Relaxed surfaces of AgPdMg3VP2O12 (C2/c)

Miller indices refer to the conventional cell with roughly a = 11.8 Å, b = 12.8 Å, c = 6.5 Å, beta = 113.8°. A slab's termination, or an adsorbate's site, needn't be the most stable one. Unless it was free, the lattice is the bulk crystal's, which may come from another functional.

A (110) slab with CO added as an adsorbate (4 Ag, 1 C, 12 Mg, 49 O, 8 P, 4 Pd and 4 V atoms), relaxed in r2SCAN+rVV10 with the first 42 atoms held:
82
Lattice="6.5339 0 0 2.2163 8.3253 0 0 0 30.9904" pbc="T T F"
O 2.864 4.104 6.1
O 5.463 4.078 6.162
Ag 2.715 7.206 6.443
Mg 7.418 4.28 6.594
P 4.152 4.3 6.922
O 5.771 0.922 7.319
O 4.155 5.726 7.519
O 7.698 5.878 7.619
O 2.011 0.527 7.922
O 0.866 3.049 8.097
O 4.103 3.214 8.112
Mg 3.948 1.142 8.255
V 0.538 1.366 8.294
O 6.302 7.495 8.865
P 7.516 6.565 8.963
Mg 4.333 7.043 9
O 2.246 7.39 9.326
O 6.678 1.565 9.982
Pd 7.091 3.492 10.062
Pd 3.865 3.567 10.126
O 7.311 5.526 10.112
O 3.694 1.543 10.241
O 4.256 5.517 10.247
O 4.383 8.061 10.97
Mg 0.099 0.048 11.258
P 3.419 0.526 11.402
O 6.855 7.925 11.563
V 3.86 5.653 11.926
O 3.462 3.971 12.035
O 6.972 3.758 12.083
Mg 7.132 5.875 12.177
O 2.487 6.618 12.248
O 3.182 1.23 12.745
O 6.47 1.334 12.801
O 5.228 6.064 12.855
P 6.696 2.777 13.276
Mg 3.368 2.986 13.751
O 5.443 3.309 13.999
O 1.374 2.781 14.225
Ag 3.835 8.293 14.221
Ag 4.915 0.032 14.269
O 7.376 5.544 14.265
O 3.309 5.015 14.489
Mg 5.383 5.341 14.739
P 2.056 5.548 15.211
O 3.522 2.265 15.641
O 2.285 6.993 15.68
O 5.571 7.102 15.747
O 6.267 1.714 16.246
Mg 1.62 2.455 16.324
O 1.78 4.566 16.404
O 5.283 4.356 16.456
V 4.89 2.671 16.572
O 1.899 0.408 16.935
P 5.337 7.81 17.089
Mg 8.657 8.279 17.226
O 4.371 0.282 17.516
O 4.504 2.816 18.254
O 5.073 6.793 18.252
O 1.42 2.8 18.405
Pd 1.648 4.837 18.424
Pd 4.897 4.768 18.362
O 2.069 6.758 18.476
O 6.51 0.915 19.177
Mg 4.439 1.279 19.502
P 1.223 1.757 19.552
O 2.46 0.858 19.657
V 8.235 6.974 20.175
Mg 4.844 7.206 20.235
O 4.693 5.13 20.381
O 7.874 5.287 20.377
O 6.776 7.822 20.581
O 1.005 2.439 20.899
O 4.619 2.626 20.968
O 3.02 7.362 21.12
P 4.613 4.061 21.558
Mg 1.359 4.069 21.87
Ag 5.955 1.486 22.334
O 3.302 4.272 22.316
O 5.899 4.21 22.405
C 6.161 0.092 23.719
O 8.525 7.53 24.402

A (110) slab (4 Ag, 12 Mg, 48 O, 8 P, 4 Pd and 4 V atoms), relaxed in r2SCAN+rVV10 with the first 42 atoms held:
80
Lattice="6.5339 0 0 2.2163 8.3253 0 0 0 30.9904" pbc="T T F"
O 2.864 4.104 6.1
O 5.463 4.078 6.162
Ag 2.715 7.206 6.443
Mg 7.418 4.28 6.594
P 4.152 4.3 6.922
O 5.771 0.922 7.319
O 4.155 5.726 7.519
O 7.698 5.878 7.619
O 2.011 0.527 7.922
O 0.866 3.049 8.097
O 4.103 3.214 8.112
Mg 3.948 1.142 8.255
V 0.538 1.366 8.294
O 6.302 7.495 8.865
P 7.516 6.565 8.963
Mg 4.333 7.043 9
O 2.246 7.39 9.326
O 6.678 1.565 9.982
Pd 7.091 3.492 10.062
Pd 3.865 3.567 10.126
O 7.311 5.526 10.112
O 3.694 1.543 10.241
O 4.256 5.517 10.247
O 4.383 8.061 10.97
Mg 0.099 0.048 11.258
P 3.419 0.526 11.402
O 6.855 7.925 11.563
V 3.86 5.653 11.926
O 3.462 3.971 12.035
O 6.972 3.758 12.083
Mg 7.132 5.875 12.177
O 2.487 6.618 12.248
O 3.182 1.23 12.745
O 6.47 1.334 12.801
O 5.228 6.064 12.855
P 6.696 2.777 13.276
Mg 3.368 2.986 13.751
O 5.443 3.309 13.999
O 1.374 2.781 14.225
Ag 3.835 8.293 14.221
Ag 4.915 0.032 14.269
O 7.376 5.544 14.265
O 3.307 5.019 14.492
Mg 5.382 5.341 14.741
P 2.054 5.552 15.214
O 3.523 2.265 15.637
O 2.28 6.995 15.688
O 5.569 7.099 15.747
O 6.265 1.713 16.245
Mg 1.62 2.455 16.314
O 1.779 4.571 16.409
O 5.286 4.358 16.457
V 4.89 2.675 16.568
O 1.896 0.405 16.928
P 5.333 7.805 17.09
Mg 8.653 8.283 17.233
O 4.369 0.271 17.519
O 4.495 2.815 18.247
O 5.061 6.789 18.252
O 1.442 2.806 18.38
Pd 1.661 4.84 18.43
Pd 4.887 4.765 18.368
O 2.074 6.768 18.509
O 6.508 0.942 19.169
Mg 4.421 1.29 19.495
P 1.239 1.767 19.531
O 2.453 0.837 19.627
V 8.216 6.966 20.198
Mg 4.808 7.19 20.237
O 4.654 5.118 20.381
O 7.889 5.284 20.395
O 6.743 7.805 20.572
O 1.06 2.456 20.873
O 4.602 2.605 20.977
O 2.985 7.41 21.172
P 4.605 4.033 21.572
Mg 1.339 4.053 21.899
Ag 6.043 1.125 22.049
O 3.294 4.255 22.332
O 5.894 4.23 22.394

A (110) slab (4 Ag, 12 Mg, 48 O, 8 P, 4 Pd and 4 V atoms), relaxed in HSE06+D4 with the first 42 atoms held:
80
Lattice="6.5339 0 0 2.2163 8.3253 0 0 0 30.9904" pbc="T T F"
O 2.864 4.104 6.1
O 5.463 4.078 6.162
Ag 2.715 7.206 6.443
Mg 7.418 4.28 6.594
P 4.152 4.3 6.922
O 5.771 0.922 7.319
O 4.155 5.726 7.519
O 7.698 5.878 7.619
O 2.011 0.527 7.922
O 0.866 3.049 8.097
O 4.103 3.214 8.112
Mg 3.948 1.142 8.255
V 0.538 1.366 8.294
O 6.302 7.495 8.865
P 7.516 6.565 8.963
Mg 4.333 7.043 9
O 2.246 7.39 9.326
O 6.678 1.565 9.982
Pd 7.091 3.492 10.062
Pd 3.865 3.567 10.126
O 7.311 5.526 10.112
O 3.694 1.543 10.241
O 4.256 5.517 10.247
O 4.383 8.061 10.97
Mg 0.099 0.048 11.258
P 3.419 0.526 11.402
O 6.855 7.925 11.563
V 3.86 5.653 11.926
O 3.462 3.971 12.035
O 6.972 3.758 12.083
Mg 7.132 5.875 12.177
O 2.487 6.618 12.248
O 3.182 1.23 12.745
O 6.47 1.334 12.801
O 5.228 6.064 12.855
P 6.696 2.777 13.276
Mg 3.368 2.986 13.751
O 5.443 3.309 13.999
O 1.374 2.781 14.225
Ag 3.835 8.293 14.221
Ag 4.915 0.032 14.269
O 7.376 5.544 14.265
O 3.297 5.03 14.522
Mg 5.353 5.34 14.774
P 2.039 5.559 15.23
O 3.52 2.302 15.659
O 2.248 7.002 15.697
O 5.528 7.099 15.753
O 6.24 1.742 16.278
Mg 1.606 2.471 16.33
O 1.757 4.591 16.426
O 5.277 4.358 16.475
V 4.877 2.695 16.582
O 1.872 0.412 16.932
P 5.301 7.807 17.091
Mg 8.626 8.29 17.238
O 4.336 0.264 17.515
O 4.479 2.83 18.242
O 5.018 6.791 18.245
O 1.419 2.833 18.412
Pd 4.858 4.779 18.368
Pd 1.62 4.859 18.432
O 2.014 6.782 18.51
O 6.476 0.969 19.167
Mg 4.376 1.325 19.504
P 1.199 1.784 19.542
O 2.413 0.857 19.638
V 8.165 6.974 20.184
Mg 4.763 7.206 20.219
O 4.609 5.132 20.363
O 7.834 5.307 20.38
O 6.714 7.817 20.558
O 1.015 2.453 20.893
O 4.56 2.636 20.98
O 2.929 7.404 21.132
P 4.558 4.066 21.558
Mg 1.293 4.078 21.871
Ag 5.989 1.185 22.11
O 3.246 4.286 22.313
O 5.843 4.268 22.379

A (110) slab with CO added as an adsorbate (4 Ag, 1 C, 12 Mg, 49 O, 8 P, 4 Pd and 4 V atoms), relaxed in HSE06+D4 with the first 42 atoms held:
82
Lattice="6.5339 0 0 2.2163 8.3253 0 0 0 30.9904" pbc="T T F"
O 2.864 4.104 6.1
O 5.463 4.078 6.162
Ag 2.715 7.206 6.443
Mg 7.418 4.28 6.594
P 4.152 4.3 6.922
O 5.771 0.922 7.319
O 4.155 5.726 7.519
O 7.698 5.878 7.619
O 2.011 0.527 7.922
O 0.866 3.049 8.097
O 4.103 3.214 8.112
Mg 3.948 1.142 8.255
V 0.538 1.366 8.294
O 6.302 7.495 8.865
P 7.516 6.565 8.963
Mg 4.333 7.043 9
O 2.246 7.39 9.326
O 6.678 1.565 9.982
Pd 7.091 3.492 10.062
Pd 3.865 3.567 10.126
O 7.311 5.526 10.112
O 3.694 1.543 10.241
O 4.256 5.517 10.247
O 4.383 8.061 10.97
Mg 0.099 0.048 11.258
P 3.419 0.526 11.402
O 6.855 7.925 11.563
V 3.86 5.653 11.926
O 3.462 3.971 12.035
O 6.972 3.758 12.083
Mg 7.132 5.875 12.177
O 2.487 6.618 12.248
O 3.182 1.23 12.745
O 6.47 1.334 12.801
O 5.228 6.064 12.855
P 6.696 2.777 13.276
Mg 3.368 2.986 13.751
O 5.443 3.309 13.999
O 1.374 2.781 14.225
Ag 3.835 8.293 14.221
Ag 4.915 0.032 14.269
O 7.376 5.544 14.265
O 3.298 5.018 14.517
Mg 5.354 5.336 14.775
P 2.042 5.549 15.227
O 3.522 2.294 15.664
O 2.262 6.991 15.693
O 5.545 7.1 15.755
O 6.244 1.735 16.281
Mg 1.609 2.469 16.334
O 1.757 4.578 16.419
O 5.268 4.349 16.473
V 4.877 2.683 16.591
O 1.882 0.405 16.936
P 5.314 7.805 17.093
Mg 8.639 8.274 17.235
O 4.345 0.267 17.522
O 5.038 6.784 18.243
O 4.494 2.821 18.255
O 1.418 2.816 18.425
Pd 1.625 4.841 18.425
Pd 4.876 4.771 18.366
O 2.022 6.762 18.486
O 6.495 0.937 19.176
Mg 4.415 1.29 19.505
P 1.207 1.765 19.557
O 2.438 0.863 19.659
V 8.199 6.965 20.169
Mg 4.813 7.211 20.214
O 4.665 5.127 20.366
O 7.85 5.292 20.367
O 6.754 7.81 20.562
O 0.994 2.434 20.906
O 4.595 2.634 20.972
O 2.98 7.349 21.092
P 4.589 4.07 21.547
Mg 1.337 4.071 21.846
Ag 5.916 1.483 22.346
O 3.28 4.282 22.305
O 5.873 4.231 22.389
C 6.164 0.059 23.739
O 2.012 7.518 24.433
